Relaxed point defects in Al2C3N6 (C2/m)

Each is one defect in a periodic cell, named by the atoms that it adds and removes. Nearby atoms may have rearranged, and its site needn't be the most stable one. Unless it was free, the lattice is the bulk crystal's, which may come from another functional.

One interstitial He atom (Al4C6HeN12), relaxed in r2SCAN with the lattice free:
23
Lattice="-5.445 0.0003 -0.0002 -11.7983 4.7414 -4.5979 -23.5962 0.0041 -9.1927" pbc="T T T"
N -35.957 4.69 -12.641
C -33.543 2.904 -11.464
C -30.85 4.688 -11.471
N -27.942 2.831 -10.258
N -31.189 4.687 -10.302
N -30.675 1.758 -10.246
Al -23.563 1.486 -9.162
Al -26.286 3.121 -9.162
He -23.56 4.687 -9.161
N -21.897 1.759 -8.078
N -24.63 2.831 -8.065
N -21.383 4.687 -8.023
C -21.744 1.731 -6.868
C -19.028 2.902 -6.859
C -21.721 4.686 -6.854
N -16.144 1.801 -5.662
N -16.613 4.685 -5.685
N -18.876 2.874 -5.65
Al -14.487 1.512 -4.565
Al -11.765 3.147 -4.566
N -12.831 1.802 -3.469
N -10.098 2.874 -3.481
C -7.23 1.729 -2.263
